Relaxed structures: R-3c Cr2O3(01-12) on I-42d CuInSe2(101)

3 cells of Cr2O3(01-12) on 2 of CuInSe2(101), with [2-201] along [11-1]; the film is strained by −1.5% and −4.2% in the plane and +3.1% along its normal. The learned potential PET-MAD placed the film on the substrate, for up to three pairs of terminations. DFT then relaxed up to 6 Å on each side of the interface, with the rest of the substrate held and the rest of the film rigid, and the same atoms of each slab alone.

The interface (60 Cr, 20 Cu, 20 In, 90 O and 40 Se atoms), relaxed in r2SCAN+rVV10:
230
Lattice="-2.893 6.4874 0 -8.6791 -6.4874 0 0 0 57.6" pbc="T T F"
Se -7.294 -0.687 6.947
Se -1.508 -0.687 6.947
Se -9.864 -3.128 8.115
Se -6.971 3.359 8.115
In -8.242 1.174 8.323
In -2.456 1.174 8.323
In -5.763 -1.331 8.89
In -2.87 5.156 8.89
Se -10.252 0.78 9.851
Se -4.465 0.78 9.851
Cu -8.823 -3.772 10.172
Cu -5.93 2.715 10.172
Se -7.387 -1.92 10.885
Se -4.494 4.567 10.885
Cu -8.661 0.029 11.514
Cu -2.875 0.029 11.514
Se -7.245 1.921 12.042
Se -1.458 1.921 12.042
In -5.786 -2.544 12.836
In -2.893 3.944 12.836
Se -9.951 -0.599 13.484
Se -4.165 -0.599 13.484
In -8.679 -5.142 14.131
In -5.786 1.345 14.131
Se -7.233 -3.12 14.935
Se -4.34 3.367 14.935
Cu -8.679 -1.253 15.426
Cu -2.893 -1.253 15.426
Se -7.407 0.691 16.073
Se -1.621 0.691 16.073
Cu -5.786 -3.852 16.72
Cu -2.893 2.635 16.72
Se -10.126 -1.986 17.211
Se -4.34 -1.986 17.211
In -8.679 -6.451 18.015
In -5.786 0.037 18.015
Se -7.058 -4.506 18.663
Se -4.165 1.981 18.663
In -8.679 -2.562 19.31
In -5.786 3.925 19.31
Se -7.233 -0.54 20.114
Se -1.446 -0.54 20.114
Cu -8.679 1.327 20.605
Cu -2.893 1.327 20.605
Se -4.514 -3.216 21.252
Se -1.621 3.271 21.252
Cu -5.786 -1.272 21.899
Cu -2.893 5.216 21.899
Se -10.126 0.595 22.39
Se -4.34 0.595 22.39
In -8.679 -3.87 23.194
In -5.786 2.617 23.194
Se -7.058 -1.926 23.841
Se -4.165 4.561 23.841
In -8.679 0.018 24.489
In -2.893 0.018 24.489
Se -7.233 2.041 25.292
Se -1.446 2.041 25.292
Cu -5.786 -2.58 25.783
Cu -2.893 3.907 25.783
Se -10.3 -0.636 26.431
Se -4.514 -0.636 26.431
Cu -5.838 1.249 27.104
Cu -8.705 -5.194 27.159
Se -4.438 3.174 27.453
Se -7.249 -3.283 27.562
In -8.569 -1.146 28.342
In -3.083 -1.422 28.505
Se -1.321 0.379 29.123
Se -7.101 0.913 29.126
In -2.827 2.503 29.357
In -6.069 -3.782 29.872
Se -9.971 -2.128 30.296
Se -4.814 -1.503 30.633
Cu -8.585 -3.641 31.348
Cu -5.993 0.729 31.26
Se -10.164 0.906 31.347
Cu -3.453 5.926 31.346
Cu -2.748 -2.05 31.492
Se -4.295 2.539 31.462
O -4.531 5.147 33.108
O -6.508 0.72 33.217
O -5.636 -3.743 33.305
O -8.483 -3.529 33.332
O -10.51 -1.614 33.33
O -3.703 0.483 33.376
Cr -3.28 3.691 33.644
Cr -7.096 -4.873 33.689
Cr -5.168 -0.609 33.728
Cr -6.679 2.559 33.723
Cr -8.652 -1.711 33.773
Cr -1.855 0.431 33.785
O -8.727 -5.837 34.401
O -4.104 -2.068 34.386
O -6.817 -1.546 34.372
O -8.965 0.139 34.404
O -2.213 2.276 34.403
O -4.885 2.79 34.422
Cr -9.107 -4.048 35.136
Cr -5.736 -2.966 35.103
Cr -10.574 -0.784 35.117
Cr -7.186 0.253 35.092
Cr -3.806 1.358 35.129
Cr -5.237 4.592 35.119
O -5.258 0.159 35.531
O -7.276 2.127 35.542
O -3.329 4.505 35.522
O -7.188 -4.112 35.578
O -9.217 -2.17 35.57
O -2.444 -0.028 35.578
O -7.459 -0.36 36.943
O -5.528 3.966 36.935
O -9.392 -4.688 36.969
O -5.447 -2.32 36.961
O -10.274 -0.15 36.97
O -3.519 2.009 36.969
Cr -7.459 -4.768 37.378
Cr -8.915 -1.517 37.379
Cr -5.534 -0.458 37.371
Cr -2.162 0.639 37.388
Cr -6.986 2.798 37.365
Cr -3.598 3.879 37.363
O -7.854 -2.954 38.102
O -1.102 -0.8 38.096
O -3.759 -0.29 38.108
O -5.922 1.363 38.087
O -8.573 1.876 38.105
O -1.829 4.038 38.105
Cr -9.445 -3.894 38.827
Cr -6.096 -2.812 38.827
Cr -2.695 -1.732 38.827
Cr -10.918 -0.649 38.827
Cr -7.516 0.431 38.827
Cr -4.168 1.513 38.827
O -8.073 -5.248 39.221
O -4.133 -2.85 39.218
O -6.145 -0.923 39.221
O -8.954 -0.688 39.218
O -2.204 1.474 39.218
O -4.216 3.402 39.221
O -6.299 -3.428 40.655
O -9.108 -3.192 40.653
O -2.358 -1.029 40.653
O -4.37 0.897 40.655
O -7.18 1.133 40.653
O -2.442 5.222 40.655
Cr -7.737 -4.547 41.045
Cr -9.156 -1.303 41.045
Cr -5.808 -0.223 41.045
Cr -2.405 0.86 41.045
Cr -7.227 3.022 41.045
Cr -3.879 4.102 41.045
O -4.816 -1.713 41.806
O -7.426 -1.159 41.807
O -9.638 0.45 41.806
O -0.676 1.003 41.807
O -2.887 2.612 41.806
O -5.498 3.166 41.807
Cr -9.835 -3.73 42.565
Cr -6.433 -2.65 42.565
Cr -3.085 -1.567 42.565
Cr -11.255 -0.487 42.565
Cr -7.906 0.595 42.565
Cr -4.505 1.675 42.565
O -7.872 -3.769 42.956
O -9.884 -1.841 42.959
O -3.133 0.321 42.959
O -5.943 0.556 42.956
O -7.955 2.483 42.959
O -4.014 4.881 42.956
O -3.288 -2.184 44.393
O -6.097 -1.947 44.391
O -8.109 -0.021 44.393
O -10.919 0.215 44.391
O -1.359 2.141 44.393
O -4.168 2.378 44.391
Cr -8.073 -4.383 44.783
Cr -4.725 -3.303 44.783
Cr -9.547 -1.141 44.783
Cr -6.144 -0.058 44.783
Cr -2.796 1.022 44.783
Cr -4.215 4.266 44.783
O -6.343 -4.24 45.545
O -8.555 -2.631 45.544
O -1.804 -0.469 45.544
O -4.415 0.085 45.545
O -6.626 1.694 45.544
O -2.486 4.41 45.545
Cr -6.829 -2.412 46.354
Cr -3.426 -1.304 46.371
Cr -8.248 0.859 46.371
Cr -4.9 1.913 46.354
Cr -1.497 3.021 46.371
Cr -2.971 6.238 46.354
O -8.804 -4.897 46.733
O -4.84 -2.498 46.727
O -6.875 -0.572 46.733
O -9.661 -0.335 46.727
O -2.911 1.827 46.727
O -4.946 3.752 46.733
O -6.999 -3.117 48.125
O -9.779 -2.868 48.137
O -3.028 -0.706 48.137
O -5.071 1.208 48.125
O -7.85 1.457 48.137
O -3.142 5.532 48.125
Cr -8.396 -4.338 48.535
Cr -4.988 -3.173 48.534
Cr -9.81 -1.011 48.534
Cr -6.468 -0.013 48.535
Cr -3.06 1.152 48.534
Cr -4.539 4.312 48.535
O -5.455 -1.409 49.377
O -8.093 -0.838 49.377
O -10.276 0.754 49.377
O -1.343 1.325 49.377
O -3.526 2.916 49.377
O -6.164 3.487 49.377
Cr -7.14 -2.405 50.017
Cr -3.653 -1.075 50.019
Cr -0.39 -0.243 50.017
Cr -8.475 1.087 50.019
Cr -5.212 1.92 50.017
Cr -1.725 3.25 50.019
O -5.768 -3.624 50.443
O -8.584 -3.453 50.448
O -10.589 -1.462 50.443
O -1.833 -1.29 50.448
O -3.839 0.701 50.443
O -6.655 0.872 50.448

The strained slab of R-3c Cr2O3(01-12) alone (60 Cr and 90 O atoms), relaxed in r2SCAN+rVV10:
150
Lattice="-2.893 6.4874 0 -8.6791 -6.4874 0 0 0 30.72" pbc="T T F"
O -5.694 -3.794 6.861
O -8.498 -3.592 6.863
O -10.516 -1.632 6.861
O -3.766 0.531 6.861
O -6.569 0.733 6.863
O -4.64 5.058 6.863
Cr -7.151 -4.865 7.331
Cr -8.673 -1.791 7.334
Cr -5.222 -0.541 7.331
Cr -1.923 0.371 7.334
Cr -6.745 2.533 7.334
Cr -3.293 3.784 7.331
O -8.774 -5.878 7.939
O -4.18 -2.064 7.938
O -6.846 -1.553 7.939
O -9.002 0.099 7.938
O -2.252 2.261 7.938
O -4.917 2.772 7.939
Cr -9.165 -4.081 8.665
Cr -5.777 -2.968 8.664
Cr -10.599 -0.806 8.664
Cr -7.237 0.244 8.665
Cr -3.849 1.357 8.664
Cr -5.308 4.569 8.665
O -7.229 -4.154 9.123
O -9.258 -2.207 9.128
O -2.508 -0.044 9.128
O -5.3 0.171 9.123
O -7.33 2.118 9.128
O -3.372 4.496 9.123
O -9.445 -4.713 10.52
O -5.503 -2.342 10.521
O -7.516 -0.388 10.52
O -10.324 -0.18 10.521
O -3.574 1.982 10.521
O -5.588 3.937 10.52
Cr -7.517 -4.807 10.942
Cr -8.968 -1.55 10.943
Cr -5.589 -0.482 10.942
Cr -2.217 0.613 10.943
Cr -7.039 2.775 10.943
Cr -3.66 3.843 10.942
O -7.907 -2.988 11.659
O -1.157 -0.826 11.659
O -3.812 -0.316 11.67
O -5.978 1.337 11.659
O -8.634 1.847 11.67
O -1.884 4.009 11.67
Cr -9.501 -3.923 12.392
Cr -6.152 -2.841 12.392
Cr -2.751 -1.761 12.392
Cr -10.974 -0.678 12.392
Cr -7.572 0.401 12.392
Cr -4.223 1.484 12.392
O -8.129 -5.277 12.786
O -4.189 -2.88 12.783
O -6.201 -0.952 12.786
O -9.01 -0.717 12.783
O -2.26 1.445 12.783
O -4.272 3.372 12.786
O -6.355 -3.457 14.22
O -9.164 -3.221 14.218
O -2.414 -1.058 14.218
O -4.426 0.868 14.22
O -7.236 1.104 14.218
O -2.498 5.193 14.22
Cr -7.793 -4.577 14.61
Cr -9.212 -1.332 14.61
Cr -5.864 -0.252 14.61
Cr -2.461 0.831 14.61
Cr -7.283 2.993 14.61
Cr -3.935 4.073 14.61
O -4.872 -1.742 15.371
O -7.482 -1.189 15.372
O -9.694 0.42 15.371
O -0.732 0.974 15.372
O -2.943 2.583 15.371
O -5.554 3.136 15.372
Cr -9.891 -3.759 16.13
Cr -6.489 -2.679 16.131
Cr -3.14 -1.596 16.13
Cr -11.311 -0.517 16.131
Cr -7.962 0.566 16.13
Cr -4.561 1.646 16.131
O -7.927 -3.798 16.521
O -9.94 -1.871 16.525
O -3.189 0.292 16.525
O -5.999 0.527 16.521
O -8.011 2.454 16.525
O -4.07 4.852 16.521
O -3.344 -2.213 17.958
O -6.153 -1.977 17.956
O -8.165 -0.05 17.958
O -10.975 0.186 17.956
O -1.415 2.112 17.958
O -4.224 2.348 17.956
Cr -8.129 -4.413 18.348
Cr -4.781 -3.332 18.349
Cr -9.603 -1.17 18.349
Cr -6.2 -0.088 18.348
Cr -2.852 0.993 18.349
Cr -4.271 4.237 18.348
O -6.399 -4.269 19.11
O -8.611 -2.66 19.11
O -1.86 -0.498 19.11
O -4.471 0.056 19.11
O -6.682 1.665 19.11
O -2.542 4.381 19.11
Cr -6.885 -2.441 19.919
Cr -3.482 -1.333 19.936
Cr -8.303 0.829 19.936
Cr -4.956 1.884 19.919
Cr -1.553 2.992 19.936
Cr -3.027 6.209 19.919
O -8.86 -4.926 20.298
O -4.895 -2.527 20.292
O -6.931 -0.602 20.298
O -9.717 -0.364 20.292
O -2.967 1.798 20.292
O -5.002 3.723 20.298
O -7.055 -3.147 21.69
O -9.835 -2.897 21.702
O -3.084 -0.735 21.702
O -5.127 1.178 21.69
O -7.906 1.428 21.702
O -3.198 5.503 21.69
Cr -8.452 -4.367 22.1
Cr -5.044 -3.202 22.099
Cr -9.866 -1.04 22.099
Cr -6.524 -0.042 22.1
Cr -3.116 1.123 22.099
Cr -4.595 4.283 22.1
O -5.511 -1.438 22.942
O -8.149 -0.867 22.942
O -10.332 0.724 22.942
O -1.398 1.296 22.942
O -3.582 2.887 22.942
O -6.22 3.458 22.942
Cr -7.196 -2.435 23.582
Cr -3.709 -1.105 23.584
Cr -0.446 -0.272 23.582
Cr -8.531 1.058 23.584
Cr -5.268 1.89 23.582
Cr -1.78 3.22 23.584
O -5.824 -3.653 24.008
O -8.639 -3.482 24.014
O -10.645 -1.491 24.008
O -1.889 -1.32 24.014
O -3.895 0.672 24.008
O -6.711 0.843 24.014

The interface (60 Cr, 20 Cu, 20 In, 90 O and 40 Se atoms), relaxed in r2SCAN+rVV10:
230
Lattice="-2.893 6.4874 0 -8.6791 -6.4874 0 0 0 57.6" pbc="T T F"
Se -7.071 -4.429 6.828
Se -4.178 2.059 6.828
Cu -8.678 -5.808 7.602
Cu -5.785 0.68 7.602
Cu -8.384 -3.112 8.197
Cu -5.491 3.376 8.197
Se -7.375 -0.758 8.376
Se -1.589 -0.758 8.376
In -8.797 1.386 9.02
In -3.01 1.387 9.02
Se -10.034 -3.203 9.835
Se -7.141 3.284 9.835
In -5.808 -1.179 10.424
In -2.915 5.309 10.424
Se -10.117 0.802 11.226
Se -4.331 0.802 11.226
Cu -8.679 -3.834 11.718
Cu -5.786 2.654 11.718
Se -7.407 -1.889 12.365
Se -4.514 4.598 12.365
Cu -8.679 0.055 13.013
Cu -2.893 0.055 13.013
Se -7.233 1.921 13.504
Se -1.446 1.921 13.504
In -5.786 -2.544 14.307
In -2.893 3.944 14.307
Se -9.951 -0.599 14.955
Se -4.165 -0.599 14.955
In -8.679 -5.142 15.602
In -5.786 1.345 15.602
Se -7.233 -3.12 16.406
Se -4.34 3.367 16.406
Cu -8.679 -1.253 16.897
Cu -2.893 -1.253 16.897
Se -7.407 0.691 17.544
Se -1.621 0.691 17.544
Cu -5.786 -3.852 18.192
Cu -2.893 2.635 18.192
Se -10.126 -1.986 18.683
Se -4.34 -1.986 18.683
In -8.679 -6.451 19.486
In -5.786 0.037 19.486
Se -7.058 -4.506 20.134
Se -4.165 1.981 20.134
In -8.679 -2.562 20.781
In -5.786 3.925 20.781
Se -7.233 -0.54 21.585
Se -1.446 -0.54 21.585
Cu -8.679 1.327 22.076
Cu -2.893 1.327 22.076
Se -4.514 -3.216 22.723
Se -1.621 3.271 22.723
Cu -5.786 -1.272 23.37
Cu -2.893 5.216 23.37
Se -10.126 0.595 23.861
Se -4.34 0.595 23.861
In -8.679 -3.87 24.665
In -5.786 2.617 24.665
Se -7.058 -1.926 25.312
Se -4.165 4.561 25.312
In -8.679 0.018 25.96
In -2.893 0.018 25.96
Se -1.431 1.961 26.803
Se -7.194 2.055 26.755
Cu -2.807 3.917 27.227
Cu -5.854 -2.605 27.288
Se -4.516 -0.656 27.845
Se -10.119 -0.719 27.979
Cu -5.623 1.425 28.459
Cu -8.94 -5.598 28.725
Se -7.366 -3.738 28.823
Se -4.176 3.252 29.115
In -7.854 -1.229 29.426
In -3.024 -1.417 29.892
Se -6.76 0.911 30.487
Se -1.473 0.46 30.796
In -6.036 -4.354 31.004
In -2.388 3.053 31.03
Se -5.233 -1.955 31.095
Se -9.228 -1.753 31.535
O -6.895 -4.63 32.948
O -3.076 3.943 33.052
O -5.786 4.296 33.123
O -7.7 -0.083 33.22
O -4.83 -0.149 33.212
O -1.031 2.132 33.207
Cr -8.258 -3.202 33.524
Cr -4.766 -2.001 33.49
Cr -6.256 1.057 33.538
Cr -4.345 5.393 33.521
Cr -9.569 -0.022 33.558
Cr -2.888 2.159 33.75
O -7.338 2.57 34.127
O -6.587 -2.296 34.174
O -11.39 -0.166 34.193
O -2.472 0.34 34.319
O -4.68 2.05 34.295
O -9.242 -1.801 34.377
Cr -6.185 -4.091 34.886
Cr -5.768 3.483 34.93
Cr -7.619 -0.87 34.991
Cr -4.276 0.231 35.008
Cr -0.859 1.268 34.967
Cr -2.366 4.532 34.96
O -8.091 -4.029 35.346
O -4.195 -1.636 35.418
O -6.204 0.343 35.393
O -8.994 0.534 35.382
O -4.277 4.632 35.355
O -2.213 2.679 35.453
O -5.915 -3.477 36.75
O -7.917 -1.515 36.822
O -10.747 -1.302 36.772
O -1.166 0.648 36.813
O -3.982 0.876 36.836
O -6.006 2.821 36.79
Cr -7.831 -3.388 37.194
Cr -4.466 -2.303 37.208
Cr -9.281 -0.137 37.199
Cr -5.917 0.962 37.218
Cr -2.524 2.02 37.247
Cr -3.993 5.269 37.204
O -7.45 -5.196 37.928
O -9.607 -3.537 37.948
O -2.868 -1.379 37.944
O -5.524 -0.862 37.93
O -7.694 0.784 37.942
O -3.593 3.459 37.934
Cr -5.858 -4.258 38.666
Cr -7.278 -1.016 38.665
Cr -3.929 0.066 38.666
Cr -0.528 1.146 38.665
Cr -5.349 3.309 38.665
Cr -2.001 4.391 38.666
O -4.42 -3.14 39.057
O -7.229 -2.905 39.06
O -9.242 -0.977 39.057
O -2.491 1.185 39.057
O -5.301 1.42 39.06
O -3.372 5.745 39.06
O -9.004 -4.725 40.494
O -4.266 -0.636 40.492
O -7.075 -0.4 40.494
O -9.088 1.526 40.492
O -2.337 3.689 40.492
O -5.146 3.925 40.494
Cr -7.566 -3.605 40.884
Cr -4.218 -2.525 40.884
Cr -9.04 -0.363 40.884
Cr -5.638 0.72 40.884
Cr -2.29 1.8 40.884
Cr -3.709 5.044 40.884
O -5.948 -2.668 41.646
O -8.558 -2.115 41.645
O -10.77 -0.506 41.646
O -1.808 0.048 41.645
O -4.019 1.656 41.646
O -6.629 2.21 41.645
Cr -8.87 -5.503 42.404
Cr -10.29 -2.261 42.404
Cr -6.941 -1.178 42.404
Cr -3.539 -0.098 42.404
Cr -8.361 2.064 42.404
Cr -5.012 3.147 42.404
O -7.431 -4.384 42.795
O -3.491 -1.986 42.798
O -5.503 -0.059 42.795
O -8.312 0.176 42.798
O -1.562 2.338 42.798
O -3.574 4.266 42.795
O -5.265 -3.807 44.232
O -7.277 -1.881 44.23
O -10.087 -1.644 44.232
O -0.527 0.282 44.23
O -3.336 0.518 44.232
O -5.349 2.445 44.23
Cr -7.23 -3.769 44.622
Cr -3.827 -2.687 44.622
Cr -8.649 -0.525 44.622
Cr -5.301 0.556 44.622
Cr -1.899 1.638 44.622
Cr -3.373 4.88 44.622
O -8.959 -3.913 45.384
O -4.819 -1.197 45.383
O -7.031 0.412 45.384
O -9.641 0.966 45.383
O -2.891 3.128 45.383
O -5.102 4.737 45.384
Cr -8.474 -5.741 46.193
Cr -9.948 -2.524 46.21
Cr -6.546 -1.416 46.193
Cr -3.198 -0.361 46.21
Cr -8.02 1.801 46.21
Cr -4.617 2.909 46.193
O -6.499 -3.255 46.571
O -8.535 -1.33 46.566
O -1.784 0.832 46.566
O -4.571 1.069 46.571
O -6.606 2.995 46.566
O -2.642 5.394 46.571
O -8.304 -5.035 47.964
O -3.595 -0.96 47.975
O -6.375 -0.711 47.964
O -8.417 1.203 47.975
O -1.667 3.365 47.975
O -4.446 3.614 47.964
Cr -6.906 -3.815 48.374
Cr -8.386 -0.655 48.372
Cr -4.978 0.51 48.374
Cr -1.635 1.508 48.372
Cr -6.457 3.67 48.372
Cr -3.049 4.835 48.374
O -5.281 -2.99 49.216
O -7.92 -2.419 49.216
O -10.103 -0.828 49.216
O -1.169 -0.256 49.216
O -3.353 1.335 49.216
O -5.991 1.906 49.216
Cr -8.163 -5.747 49.855
Cr -9.721 -2.752 49.858
Cr -6.234 -1.423 49.855
Cr -2.971 -0.59 49.858
Cr -7.792 1.572 49.858
Cr -4.305 2.903 49.855
O -6.72 -4.7 50.287
O -9.535 -4.529 50.282
O -4.791 -0.375 50.287
O -7.606 -0.204 50.282
O -2.862 3.95 50.287
O -5.678 4.121 50.282
